Relaxed point defects in CaMgSe2 (R-3m)

Each is one defect in a periodic cell, named by the atoms that it adds and removes. Nearby atoms may have rearranged, and its site needn't be the most stable one. Unless it was free, the lattice is the bulk crystal's, which may come from another functional.

One Se vacancy (Ca12Mg12Se23, charge +2), loosely relaxed in r2SCAN+rVV10:
47
Lattice="-8.0369 2.3201 -6.5632 -2.0092 -8.1202 -6.5632 -10.0462 1.16 6.5632" pbc="T T T"
Mg -10.045 -3.224 -10.017
Se -6.101 -5.802 -8.314
Se -12.008 -2.357 -8.332
Se -8.079 -2.376 -8.315
Ca -16.101 -4.63 -6.582
Ca -10.036 -1.152 -6.556
Ca -12.181 -4.557 -6.448
Ca -7.914 -4.566 -6.418
Se -8.053 -6.956 -4.818
Se -14.136 -3.47 -4.761
Se -10.053 -3.493 -4.819
Se -12.132 -0.042 -4.84
Se -3.969 -6.981 -4.709
Se -18.145 -3.513 -4.697
Se -5.967 -3.444 -4.739
Se -8.032 0.056 -4.711
Mg -10.258 1.041 -3.464
Mg -5.808 1.038 -3.452
Mg -14.053 -5.801 -3.278
Mg -10.054 -5.802 -3.293
Mg -6.011 -5.794 -3.268
Mg -12.088 -2.327 -3.271
Mg -8.027 -2.302 -3.269
Mg -3.975 -2.293 -3.268
Mg -14.089 1.142 -3.271
Mg -16.1 -2.332 -3.241
Se -12.061 -4.632 -1.788
Se -8.047 -4.641 -1.798
Se -14.067 -1.157 -1.773
Se -2 -1.15 -1.783
Se -9.998 -1.11 -1.802
Se -6.04 -1.095 -1.769
Se -16.074 2.317 -1.788
Se -11.993 2.344 -1.801
Ca -6.057 -3.495 -0.052
Ca -12.021 0.024 -0.074
Ca -12.053 -6.955 -0.007
Ca -14.055 -3.48 -0.014
Ca -10.053 -3.504 -0.019
Ca -16.072 0.014 -0.013
Ca -4.009 0.009 0.007
Ca -8.03 -0.147 0.116
Se -12.039 -2.241 1.713
Se -13.991 1.138 1.716
Se -10.014 1.181 1.721
Se -8.065 -2.384 1.802
Mg -10.044 -1.147 3.286

One Se vacancy (Ca12Mg12Se23, charge -2, atomic moments summing to 0.7 μB), loosely relaxed in r2SCAN+rVV10:
47
Lattice="-8.0369 2.3201 -6.5632 -2.0092 -8.1202 -6.5632 -10.0462 1.16 6.5632" pbc="T T T"
Mg -10.06 -3.901 -9.463
Se -5.897 -5.747 -8.36
Se -12.114 -2.275 -8.389
Se -7.926 -2.231 -8.363
Ca -11.972 -4.698 -6.787
Ca -8.043 -4.64 -6.725
Ca -14.053 -1.151 -6.551
Ca -10.044 -1.198 -6.611
Ca -16.095 -4.648 -6.502
Ca -8.051 2.315 -6.54
Se -4.038 -6.966 -4.773
Se -8.068 -6.933 -4.825
Se -14.019 -3.492 -4.824
Se -10.04 -3.513 -4.822
Se -6.065 -3.498 -4.832
Se -12.024 0.02 -4.798
Se -8.055 -0.012 -4.774
Se -18.112 -3.492 -4.731
Mg -14.05 -5.794 -3.323
Mg -10.039 -5.791 -3.283
Mg -6.067 -5.792 -3.306
Mg -8.052 -2.352 -3.306
Mg -16.037 -2.295 -3.303
Mg -12.037 -2.333 -3.323
Mg -4.023 -2.32 -3.335
Mg -14.072 1.188 -3.323
Mg -9.924 1.236 -3.085
Mg -6.377 1.351 -2.919
Se -12.045 -4.66 -1.772
Se -8.054 -4.646 -1.753
Se -10.081 -1.288 -1.786
Se -6.017 -1.229 -1.824
Se -2.002 -1.152 -1.794
Se -14.035 -1.138 -1.805
Se -16.092 2.346 -1.773
Se -12.192 2.36 -1.788
Ca -8.047 0.115 -0.232
Ca -14.013 -3.458 0.033
Ca -16.033 0.039 0.031
Ca -12.017 0.027 -0.024
Ca -4.05 0.023 -0.045
Ca -10.066 -3.487 0.061
Se -8.026 -2.268 1.736
Se -9.992 1.195 1.732
Se -12.045 -2.265 1.771
Se -14.019 1.148 1.773
Mg -10.037 -1.147 3.238

One Se vacancy (Ca12Mg12Se23, charge +1, atomic moments summing to 0.2 μB), loosely relaxed in r2SCAN+rVV10:
47
Lattice="-8.0369 2.3201 -6.5632 -2.0092 -8.1202 -6.5632 -10.0462 1.16 6.5632" pbc="T T T"
Mg -10.045 -3.32 -9.938
Se -6.063 -5.801 -8.332
Se -12.032 -2.332 -8.333
Se -8.059 -2.344 -8.333
Ca -16.082 -4.632 -6.567
Ca -12.054 -4.633 -6.553
Ca -4.02 -4.642 -6.567
Ca -6.034 -1.156 -6.567
Ca -10.038 -1.15 -6.553
Ca -8.037 -4.637 -6.538
Se -8.039 -6.961 -4.795
Se -14.077 -3.49 -4.795
Se -10.05 -3.478 -4.795
Se -6.027 -3.478 -4.782
Se -12.095 -0.021 -4.811
Se -3.978 -6.978 -4.721
Se -18.122 -3.499 -4.718
Se -8.034 0.047 -4.723
Mg -10.173 1.09 -3.371
Mg -5.892 1.087 -3.374
Mg -14.05 -5.798 -3.285
Mg -10.051 -5.8 -3.291
Mg -6.026 -5.794 -3.274
Mg -16.069 -2.314 -3.277
Mg -12.075 -2.331 -3.281
Mg -8.033 -2.317 -3.274
Mg -4.007 -2.31 -3.281
Mg -14.087 1.154 -3.281
Se -12.056 -4.631 -1.774
Se -8.045 -4.64 -1.781
Se -14.067 -1.157 -1.774
Se -2.003 -1.152 -1.777
Se -10.023 -1.132 -1.789
Se -6.03 -1.127 -1.77
Se -16.07 2.321 -1.774
Se -12.024 2.333 -1.79
Ca -12.052 -6.955 -0.005
Ca -10.046 -3.486 -0.005
Ca -6.044 -3.486 -0.024
Ca -12.037 0.014 -0.038
Ca -8.033 0.001 0.011
Ca -4.008 0.007 0.01
Se -12.055 -2.278 1.743
Se -14.031 1.144 1.744
Se -8.054 -2.323 1.768
Se -10.038 1.167 1.757
Mg -10.04 -1.144 3.279

One Se vacancy (Ca12Mg12Se23, charge -1, atomic moments summing to 0.3 μB), loosely relaxed in r2SCAN+rVV10:
47
Lattice="-8.0369 2.3201 -6.5632 -2.0092 -8.1202 -6.5632 -10.0462 1.16 6.5632" pbc="T T T"
Mg -10.077 -3.74 -9.578
Se -7.977 -2.277 -8.354
Se -12.117 -2.249 -8.356
Se -5.968 -5.767 -8.349
Ca -8.167 -4.708 -6.731
Ca -11.97 -4.614 -6.677
Ca -10.043 -1.185 -6.607
Ca -16.079 -4.648 -6.531
Ca -4.01 -4.634 -6.543
Ca -6.019 -1.151 -6.545
Se -8.033 -6.951 -4.798
Se -4.013 -6.98 -4.778
Se -14.034 -3.489 -4.818
Se -10.04 -3.476 -4.794
Se -6.086 -3.511 -4.847
Se -12.043 0.008 -4.803
Se -8.054 0.011 -4.784
Se -18.109 -3.492 -4.736
Mg -14.066 -5.794 -3.309
Mg -10.04 -5.793 -3.291
Mg -6.039 -5.773 -3.293
Mg -16.05 -2.305 -3.291
Mg -12.045 -2.308 -3.297
Mg -8.021 -2.338 -3.293
Mg -4.029 -2.321 -3.326
Mg -14.051 1.167 -3.297
Mg -9.999 1.185 -3.274
Mg -6.287 1.269 -3.014
Se -12.042 -4.626 -1.781
Se -8.057 -4.648 -1.766
Se -6 -1.237 -1.79
Se -14.041 -1.143 -1.78
Se -10.027 -1.146 -1.781
Se -1.984 -1.142 -1.79
Se -16.058 2.333 -1.781
Se -12.036 2.335 -1.784
Ca -7.978 0.064 -0.11
Ca -12.045 -6.952 -0.002
Ca -10.058 -3.478 0.03
Ca -6.036 -3.481 0.005
Ca -12.042 0.01 0.013
Ca -4.035 0.018 -0.039
Se -8.031 -2.285 1.743
Se -10.007 1.186 1.728
Se -12.057 -2.314 1.776
Se -14.062 1.159 1.775
Mg -10.043 -1.157 3.253

One Se vacancy (Ca12Mg12Se23, charge -3, atomic moments summing to 0.3 μB), loosely relaxed in r2SCAN+rVV10:
47
Lattice="-8.0369 2.3201 -6.5632 -2.0092 -8.1202 -6.5632 -10.0462 1.16 6.5632" pbc="T T T"
Mg -10.082 -3.957 -9.371
Se -5.839 -5.711 -8.362
Se -12.185 -2.239 -8.383
Se -7.865 -2.204 -8.369
Ca -11.956 -4.679 -6.772
Ca -8.118 -4.683 -6.779
Ca -10.04 -1.264 -6.664
Ca -16.101 -4.639 -6.506
Ca -14.063 -1.154 -6.539
Ca -8.054 2.314 -6.524
Se -6.085 -3.51 -4.87
Se -4.053 -6.979 -4.787
Se -8.064 -6.941 -4.812
Se -14.008 -3.49 -4.84
Se -10.047 -3.506 -4.805
Se -12.02 0.021 -4.818
Se -8.074 -0.023 -4.799
Se -18.107 -3.489 -4.737
Mg -14.042 -5.793 -3.312
Mg -10.036 -5.788 -3.278
Mg -6.066 -5.774 -3.312
Mg -8.036 -2.357 -3.315
Mg -16.027 -2.29 -3.289
Mg -12.035 -2.315 -3.312
Mg -4.04 -2.331 -3.334
Mg -14.057 1.18 -3.314
Mg -9.917 1.237 -3.11
Mg -6.415 1.351 -2.842
Se -12.035 -4.656 -1.767
Se -8.065 -4.65 -1.762
Se -10.061 -1.276 -1.784
Se -6.017 -1.307 -1.817
Se -1.995 -1.151 -1.796
Se -14.011 -1.123 -1.785
Se -16.087 2.355 -1.768
Se -12.174 2.372 -1.787
Ca -8.023 0.133 -0.227
Ca -4.097 0.057 -0.094
Ca -14.021 -3.465 0.045
Ca -16.045 0.033 0.039
Ca -11.993 0.044 -0.027
Ca -10.061 -3.493 0.058
Se -8.019 -2.254 1.718
Se -9.989 1.197 1.739
Se -12.043 -2.255 1.76
Se -14.015 1.148 1.765
Mg -10.031 -1.143 3.248

One Ca vacancy (Ca11Mg12Se24, charge -2), relaxed in r2SCAN+rVV10:
47
Lattice="-8.0369 2.3201 -6.5632 -2.0092 -8.1202 -6.5632 -10.0462 1.16 6.5632" pbc="T T T"
Mg -10.039 -3.525 -9.906
Se -10.031 -5.792 -8.31
Se -6.014 -5.811 -8.33
Se -12.025 -2.307 -8.315
Se -8.039 -2.304 -8.331
Ca -16.159 -4.634 -6.579
Ca -12.058 -4.628 -6.568
Ca -8.007 -4.624 -6.562
Ca -9.999 -1.075 -6.558
Se -8.025 -6.954 -4.822
Se -18.06 -3.47 -4.754
Se -14.083 -3.493 -4.822
Se -10.033 -3.477 -4.82
Se -5.989 -3.462 -4.8
Se -12.068 -0.011 -4.768
Se -4.031 -6.955 -4.743
Se -8.035 -0.019 -4.742
Mg -10.073 -5.818 -3.25
Mg -5.973 -5.817 -3.312
Mg -12.06 -2.369 -3.263
Mg -16.111 -2.344 -3.315
Mg -8.022 -2.269 -3.312
Mg -3.971 -2.296 -3.259
Mg -14.109 1.178 -3.263
Mg -10.006 1.181 -3.322
Mg -6.059 1.184 -3.342
Mg -14.021 -5.824 -3.232
Se -12.047 -4.619 -1.833
Se -8.013 -4.627 -1.804
Se -14.092 -1.176 -1.774
Se -10.048 -1.163 -1.756
Se -2.02 -1.168 -1.823
Se -6.001 -1.143 -1.751
Se -16.049 2.316 -1.829
Se -12.057 2.316 -1.755
Ca -14.012 -3.559 -0.005
Ca -10.085 -3.561 -0.016
Ca -6.02 -3.48 -0.006
Ca -12.071 -0.013 -0.013
Ca -8.027 -0.01 -0.006
Ca -3.92 -0.005 0.005
Ca -16.115 0.08 -0.005
Se -8.055 -2.333 1.739
Se -10.05 1.155 1.738
Se -12.042 -2.333 1.758
Se -14.067 1.172 1.755
Mg -10.04 -1.116 3.332

One interstitial Se atom (Ca12Mg12Se25, charge -2), loosely relaxed in r2SCAN+rVV10:
49
Lattice="-8.0369 2.3201 -6.5632 -2.0092 -8.1202 -6.5632 -10.0462 1.16 6.5632" pbc="T T T"
Mg -9.974 -3.44 -9.898
Se -10.126 -5.844 -8.411
Se -12.019 -2.346 -8.354
Se -6.038 -5.739 -8.302
Se -7.986 -2.357 -8.299
Ca -8.217 -4.743 -6.679
Ca -12.118 -4.669 -6.595
Ca -4.042 -4.64 -6.554
Ca -16.063 -4.54 -6.641
Ca -9.985 -1.195 -6.57
Ca -20.059 -4.622 -6.534
Ca -6.035 -1.188 -6.539
Se -4.152 -2.41 -5.158
Se -14.029 -3.381 -4.86
Se -11.983 0.041 -4.889
Se -8.123 -7.094 -4.821
Se -4.018 -6.946 -4.796
Se -6.685 -3.853 -4.753
Se -18.081 -3.479 -4.798
Se -10.209 -3.488 -4.822
Se -8.027 -0.006 -4.794
Mg -6.102 -5.869 -3.326
Mg -10.039 -5.796 -3.325
Mg -14.015 -5.664 -3.288
Mg -16.046 -2.302 -3.326
Mg -12.09 -2.275 -3.342
Mg -8.141 -2.349 -3.323
Mg -14.043 1.109 -3.341
Mg -10.071 1.148 -3.319
Mg -5.961 1.203 -3.334
Mg -3.932 -2.264 -2.819
Se -14.034 -1.141 -1.956
Se -12.052 -4.636 -1.78
Se -8.045 -4.646 -1.777
Se -10.077 -1.156 -1.816
Se -6.035 -1.113 -1.789
Se -16.068 2.319 -1.777
Se -12.069 2.293 -1.817
Se -1.939 -1.117 -1.725
Ca -9.95 -3.523 -0.079
Ca -5.992 -3.461 -0.053
Ca -8.094 -0.038 -0.031
Ca -4.019 0.071 -0.004
Ca -12.138 -0.051 0.16
Se -7.928 -2.339 1.701
Se -11.491 -2.496 1.822
Se -10.021 1.174 1.77
Se -13.943 1.724 1.819
Mg -9.896 -1.183 3.279

One interstitial Se atom (Ca12Mg12Se25, charge -1, atomic moments summing to 0.6 μB), loosely relaxed in r2SCAN+rVV10:
49
Lattice="-8.0369 2.3201 -6.5632 -2.0092 -8.1202 -6.5632 -10.0462 1.16 6.5632" pbc="T T T"
Mg -9.989 -3.426 -9.904
Se -10.122 -5.839 -8.425
Se -6.013 -5.753 -8.331
Se -12.017 -2.339 -8.339
Se -7.981 -2.325 -8.326
Ca -8.198 -4.73 -6.74
Ca -12.105 -4.671 -6.589
Ca -16.051 -4.549 -6.622
Ca -9.973 -1.188 -6.559
Ca -20.043 -4.614 -6.527
Se -4.443 -2.613 -5.044
Se -11.987 0.039 -4.877
Se -8.107 -7.052 -4.829
Se -4.009 -6.919 -4.801
Se -18.066 -3.469 -4.792
Se -10.168 -3.493 -4.831
Se -14.03 -3.401 -4.839
Se -8.003 -0.007 -4.798
Se -6.709 -3.849 -4.714
Mg -6.071 -5.894 -3.279
Mg -10.029 -5.794 -3.34
Mg -14.007 -5.691 -3.316
Mg -16.043 -2.298 -3.324
Mg -12.067 -2.283 -3.348
Mg -8.158 -2.299 -3.27
Mg -14.037 1.134 -3.344
Mg -10.066 1.154 -3.326
Mg -5.961 1.186 -3.341
Mg -3.901 -2.241 -2.752
Se -14.025 -1.137 -1.926
Se -12.002 -4.651 -1.811
Se -8.038 -4.642 -1.758
Se -10.088 -1.143 -1.801
Se -6.032 -1.113 -1.775
Se -12.064 2.283 -1.803
Se -16.055 2.357 -1.801
Se -1.914 -1.101 -1.718
Ca -13.985 -3.522 -0.091
Ca -9.95 -3.506 -0.063
Ca -16.055 0.063 -0.051
Ca -5.998 -3.465 -0.032
Ca -8.09 -0.023 -0.024
Ca -4.009 0.077 0.008
Ca -12.195 -0.082 0.145
Se -7.943 -2.327 1.722
Se -11.604 -2.426 1.781
Se -10.041 1.163 1.751
Se -13.946 1.586 1.78
Mg -9.911 -1.163 3.255

One interstitial Ca atom (Ca13Mg12Se24, charge +2), loosely relaxed in r2SCAN+rVV10:
49
Lattice="-8.0369 2.3201 -6.5632 -2.0092 -8.1202 -6.5632 -10.0462 1.16 6.5632" pbc="T T T"
Mg -10.013 -3.541 -9.885
Se -10.123 -5.866 -8.365
Se -8.072 -2.389 -8.408
Se -6.034 -5.793 -8.33
Se -12.061 -2.533 -8.292
Ca -16.076 -4.672 -6.665
Ca -6.08 -1.27 -6.668
Ca -12.101 -4.774 -6.579
Ca -8.142 -4.736 -6.622
Ca -10.088 -1.271 -6.605
Ca -14.036 -1.234 -6.59
Se -6.157 -3.639 -4.939
Se -18.067 -3.525 -4.855
Se -8.105 -0.103 -4.887
Se -8.088 -7.024 -4.778
Se -3.958 -7 -4.779
Se -10.095 -3.576 -4.832
Se -14.079 -3.531 -4.837
Se -12.057 -0.121 -4.784
Mg -6.474 1.291 -3.499
Mg -13.614 -5.647 -3.445
Ca -4.015 -2.692 -3.449
Mg -8.102 -2.434 -3.395
Mg -10.002 -5.868 -3.3
Mg -6.048 -5.895 -3.299
Mg -12.03 -2.369 -3.303
Mg -16.066 -2.341 -3.349
Mg -14.096 1.066 -3.27
Mg -10.084 1.067 -3.29
Mg -4.017 0.076 -2.595
Se -11.96 -4.667 -1.783
Se -7.975 -4.679 -1.839
Se -14.068 -1.256 -1.814
Se -9.986 -1.23 -1.834
Se -6.014 -1.153 -1.792
Se -2.015 -1.146 -1.774
Se -16.102 2.249 -1.81
Se -12.079 2.229 -1.826
Ca -14.025 -3.559 -0.052
Ca -9.926 -3.543 -0.082
Ca -12.015 -0.108 -0.11
Ca -8.029 -0.065 -0.025
Ca -18.062 3.441 -0.043
Ca -4.009 -0.061 0.352
Se -11.908 -2.459 1.626
Se -14.08 1.1 1.559
Se -7.993 -2.391 1.729
Se -10.017 1.034 1.723
Mg -9.985 -1.268 3.201

One interstitial Mg atom (Ca12Mg13Se24, charge +2), relaxed in r2SCAN+rVV10:
49
Lattice="-8.0369 2.3201 -6.5632 -2.0092 -8.1202 -6.5632 -10.0462 1.16 6.5632" pbc="T T T"
Mg -10.05 -3.528 -9.83
Se -10.066 -5.81 -8.344
Se -6.065 -5.784 -8.32
Se -12.044 -2.352 -8.331
Se -8.043 -2.36 -8.32
Ca -8.093 -4.674 -6.56
Ca -16.041 -4.606 -6.581
Ca -12.072 -4.644 -6.585
Ca -4.042 -4.629 -6.565
Ca -6.029 -1.186 -6.565
Ca -20.044 -4.612 -6.528
Ca -10.042 -1.202 -6.518
Se -8.087 -6.967 -4.791
Se -4.007 -6.934 -4.806
Se -18.062 -3.471 -4.783
Se -10.076 -3.521 -4.792
Se -6.095 -3.519 -4.827
Se -14.059 -3.435 -4.824
Se -12.039 0.009 -4.795
Se -8.008 -0.005 -4.806
Mg -6.049 -5.818 -3.314
Mg -16.101 -2.337 -3.303
Mg -12.031 -2.308 -3.332
Mg -8.065 -2.329 -3.314
Mg -14.041 1.175 -3.332
Mg -10.009 1.181 -3.345
Mg -6.073 1.182 -3.264
Mg -9.996 -5.771 -3.242
Mg -4.414 -2.54 -3.154
Mg -14.055 -5.368 -3.132
Se -8.007 -4.623 -1.782
Se -14.122 -1.193 -1.837
Se -10 -1.177 -1.838
Se -6.056 -1.131 -1.765
Se -12.049 2.372 -1.838
Se -12.017 -4.599 -1.748
Se -16.02 2.335 -1.748
Se -2.002 -1.151 -1.618
Ca -12.067 -0.005 -0.401
Ca -9.999 -3.47 -0.021
Ca -5.996 -3.464 -0.01
Ca -8.051 -0.01 -0.021
Ca -4.054 0.026 0.047
Se -12.05 -2.317 1.739
Se -7.99 -2.341 1.737
Se -14.058 1.154 1.742
Se -10.061 1.152 1.762
Mg -12.061 -0.01 2.55
Mg -9.659 -1.373 3.429

Se in place of one Ca atom (Ca11Mg12Se25, charge -2), loosely relaxed in r2SCAN+rVV10:
48
Lattice="-8.0369 2.3201 -6.5632 -2.0092 -8.1202 -6.5632 -10.0462 1.16 6.5632" pbc="T T T"
Mg -10.02 -3.496 -9.892
Se -5.984 -5.797 -8.331
Se -9.997 -5.749 -8.286
Se -8.07 -2.287 -8.349
Se -12.018 -2.235 -8.28
Se -8.964 1.235 -6.801
Ca -3.978 -4.71 -6.556
Ca -16.16 -4.627 -6.584
Ca -12.035 -4.606 -6.59
Ca -7.976 -4.637 -6.567
Ca -6.207 -0.96 -6.579
Ca -10.019 -1.246 -6.426
Se -7.95 -6.971 -4.855
Se -10.006 -3.543 -4.755
Se -14.07 -3.443 -4.842
Se -6.035 -3.427 -4.816
Se -18.05 -3.476 -4.744
Se -12.053 -0.027 -4.71
Se -4.082 -6.833 -4.592
Se -7.986 -0.066 -4.46
Mg -13.984 -5.598 -3.36
Mg -10.057 -5.839 -3.286
Mg -6.035 -5.786 -3.269
Mg -4.122 -2.377 -3.348
Mg -16.119 -2.31 -3.291
Mg -14.043 1.169 -3.293
Mg -10.021 1.225 -3.259
Mg -5.979 1.212 -3.269
Mg -12.06 -2.335 -3.202
Mg -8.023 -2.347 -3.197
Se -2.086 -0.999 -2.336
Se -15.952 2.321 -1.934
Se -12.045 -4.605 -1.832
Se -7.994 -4.629 -1.771
Se -14.131 -1.158 -1.736
Se -10.05 -1.175 -1.695
Se -5.917 -1.143 -1.699
Se -12.048 2.328 -1.717
Ca -10.085 -3.573 -0.006
Ca -6.004 -3.44 0.017
Ca -3.7 -0.054 0.012
Ca -12.078 -0.002 0.003
Ca -7.974 0.01 -0.023
Se -12.055 -2.344 1.723
Se -8.051 -2.327 1.724
Se -14.109 1.181 1.708
Se -9.983 1.197 1.651
Mg -9.968 -1.121 3.232

Se in place of one Ca atom (Ca11Mg12Se25, charge -4), relaxed in r2SCAN+rVV10:
48
Lattice="-8.0369 2.3201 -6.5632 -2.0092 -8.1202 -6.5632 -10.0462 1.16 6.5632" pbc="T T T"
Mg -10.062 -4.037 -10.472
Se -10.025 -5.791 -8.362
Se -7.94 -2.267 -8.259
Se -5.905 -5.874 -8.242
Se -12.122 -2.255 -8.227
Ca -12.063 -4.617 -6.613
Ca -7.943 -4.626 -6.622
Ca -9.968 -1.085 -6.63
Ca -3.777 -5.037 -6.525
Ca -16.24 -4.661 -6.548
Ca -6.052 -1.072 -6.529
Se -9.96 -3.454 -4.954
Se -8.122 -6.94 -4.85
Se -14.073 -3.462 -4.934
Se -5.989 -3.464 -4.797
Se -12.084 0.027 -4.81
Se -8.055 -0.054 -4.686
Se -4.537 -6.91 -4.383
Se -17.6 -3.429 -4.415
Mg -12.01 -2.189 -3.479
Mg -14.003 -5.796 -3.26
Mg -10.132 -5.829 -3.319
Mg -4.001 -2.409 -3.265
Mg -8.046 -2.283 -3.324
Mg -6.013 1.148 -3.314
Mg -14.118 1.186 -3.278
Mg -10.067 1.158 -3.256
Mg -6.233 -5.685 -3.115
Mg -15.865 -2.226 -3.141
Se -12.038 -4.325 -2.26
Se -2.06 -1.232 -1.925
Se -16.033 2.28 -1.886
Se -8.133 -4.605 -1.771
Se -10.056 -1.177 -1.755
Se -14.032 -1.168 -1.717
Se -5.998 -1.134 -1.732
Se -12.156 2.238 -1.61
Ca -10.298 -3.889 0.018
Ca -6.092 -3.455 -0.002
Ca -8.054 -0.029 -0.033
Ca -3.821 -0.019 0.003
Ca -12.067 -0.116 0.056
Se -12.095 -6.127 0.284
Se -8.077 -2.331 1.72
Se -10.068 1.131 1.701
Se -12.032 -2.433 1.817
Se -14.06 1.141 1.781
Mg -10.024 -1.203 3.33

Se in place of one Ca atom (Ca11Mg12Se25, charge -1, atomic moments summing to 0.6 μB), loosely relaxed in r2SCAN+rVV10:
48
Lattice="-8.0369 2.3201 -6.5632 -2.0092 -8.1202 -6.5632 -10.0462 1.16 6.5632" pbc="T T T"
Mg -9.979 -3.481 -9.864
Se -10.005 -5.772 -8.313
Se -5.978 -5.816 -8.321
Se -12.015 -2.269 -8.314
Se -8.045 -2.252 -8.316
Ca -16.165 -4.641 -6.568
Ca -12.03 -4.611 -6.59
Ca -8.004 -4.629 -6.579
Se -9.056 1.57 -6.644
Ca -10.027 -1.13 -6.485
Se -14.07 -3.458 -4.85
Se -7.999 -6.956 -4.823
Se -10.016 -3.485 -4.802
Se -6.027 -3.478 -4.822
Se -18.047 -3.465 -4.734
Se -12.069 -0.017 -4.732
Se -4.048 -6.873 -4.613
Se -7.956 -0.066 -4.578
Mg -13.971 -5.638 -3.366
Mg -10.073 -5.826 -3.265
Mg -6.068 -5.8 -3.254
Mg -4.134 -2.397 -3.348
Mg -16.097 -2.321 -3.3
Mg -14.08 1.173 -3.267
Mg -5.969 1.224 -3.284
Mg -8.048 -2.375 -3.238
Mg -12.05 -2.349 -3.248
Mg -10.033 1.177 -3.236
Se -2.004 -1.078 -2.218
Se -16.016 2.31 -1.865
Se -12.037 -4.603 -1.842
Se -8.018 -4.639 -1.774
Se -14.092 -1.174 -1.762
Se -10.035 -1.173 -1.736
Se -5.958 -1.154 -1.748
Se -12.055 2.332 -1.736
Ca -10.088 -3.567 -0.003
Ca -14 -3.543 -0.008
Ca -6.005 -3.464 -0.005
Ca -12.057 -0.004 -0.009
Ca -7.988 0.006 -0.029
Ca -3.898 -0.022 0.044
Ca -16.1 0.093 -0.011
Se -8.027 -2.335 1.715
Se -9.99 1.186 1.673
Se -12.045 -2.316 1.761
Se -14.048 1.16 1.765
Mg -9.903 -1.148 3.198

Se in place of one Ca atom (Ca11Mg12Se25, charge -3, atomic moments summing to 0.6 μB), relaxed in r2SCAN+rVV10:
48
Lattice="-8.0369 2.3201 -6.5632 -2.0092 -8.1202 -6.5632 -10.0462 1.16 6.5632" pbc="T T T"
Mg -10.023 -3.581 -9.904
Se -5.953 -5.857 -8.318
Se -10.003 -5.834 -8.266
Se -8.006 -2.323 -8.319
Se -12.06 -2.284 -8.23
Se -2.521 -7.227 -6.551
Ca -3.911 -4.83 -6.563
Ca -7.951 -4.67 -6.592
Ca -12.054 -4.641 -6.569
Ca -9.969 -1.082 -6.595
Ca -16.182 -4.672 -6.539
Se -14.092 -3.464 -4.902
Se -9.947 -3.455 -4.932
Se -8.006 -6.982 -4.828
Se -6.001 -3.482 -4.796
Se -12.05 0.047 -4.801
Se -8.042 -0.025 -4.708
Se -17.892 -3.502 -4.557
Se -4.259 -6.909 -4.283
Mg -10.035 -5.841 -3.365
Mg -12.018 -2.177 -3.431
Mg -4.047 -2.394 -3.294
Mg -15.989 -2.332 -3.268
Mg -8.026 -2.267 -3.304
Mg -6.031 1.117 -3.291
Mg -14.123 1.177 -3.263
Mg -14 -5.865 -3.243
Mg -10.019 1.122 -3.205
Mg -6.18 -5.757 -3.137
Se -11.991 -4.414 -2.279
Se -2.082 -1.323 -2.003
Se -16.055 2.314 -1.857
Se -8.086 -4.62 -1.764
Se -14.078 -1.185 -1.769
Se -10.047 -1.201 -1.739
Se -5.956 -1.141 -1.73
Se -12.132 2.246 -1.633
Ca -10.328 -3.871 -0.025
Ca -6.049 -3.445 -0.002
Ca -12.075 -0.092 0.024
Ca -8.002 -0.063 -0.004
Ca -3.55 0.047 0.024
Ca -16.12 0.08 -0.002
Se -8.088 -2.37 1.728
Se -10.039 1.104 1.693
Se -12.042 -2.414 1.755
Se -14.077 1.129 1.754
Mg -10.011 -1.178 3.289

Se in place of one Mg atom (Ca12Mg11Se25, charge +2), loosely relaxed in r2SCAN+rVV10:
48
Lattice="-8.0369 2.3201 -6.5632 -2.0092 -8.1202 -6.5632 -10.0462 1.16 6.5632" pbc="T T T"
Mg -10.045 -3.481 -9.848
Se -10.039 -5.798 -8.35
Se -5.999 -5.802 -8.335
Se -12.065 -2.307 -8.336
Se -8.023 -2.295 -8.332
Ca -12.071 -4.63 -6.618
Ca -8.017 -4.633 -6.617
Ca -10.045 -1.125 -6.612
Ca -16.054 -4.652 -6.516
Ca -4.047 -4.623 -6.521
Ca -6.024 -1.199 -6.519
Ca -14.034 -1.144 -6.522
Ca -8.052 2.31 -6.516
Se -4.043 -6.962 -4.798
Se -8.089 -6.931 -4.752
Se -18.086 -3.484 -4.782
Se -14.049 -3.481 -4.786
Se -10.042 -3.544 -4.755
Se -6.048 -3.497 -4.773
Se -12.038 0.007 -4.8
Se -8.046 -0.027 -4.8
Mg -14.112 -5.799 -3.288
Se -10.044 -5.805 -3.285
Mg -5.976 -5.802 -3.28
Mg -16.08 -2.326 -3.295
Mg -12.081 -2.275 -3.286
Mg -8.013 -2.28 -3.282
Mg -4.016 -2.321 -3.285
Mg -14.033 1.108 -3.286
Mg -10.038 1.163 -3.272
Mg -6.026 1.158 -3.285
Se -12.002 -4.671 -1.816
Se -8.087 -4.671 -1.819
Se -14.077 -1.169 -1.77
Se -10.053 -1.171 -1.784
Se -6.021 -1.177 -1.773
Se -1.985 -1.146 -1.795
Se -12.068 2.318 -1.783
Se -16.073 2.383 -1.816
Ca -8.034 -0.024 -0.055
Ca -10.043 -3.461 0.046
Ca -12.083 -0.018 -0.049
Ca -3.988 -0.019 -0.05
Se -12.057 -2.305 1.766
Se -8.027 -2.312 1.778
Se -14.05 1.146 1.765
Se -9.988 1.188 1.813
Mg -10.067 -1.206 3.276
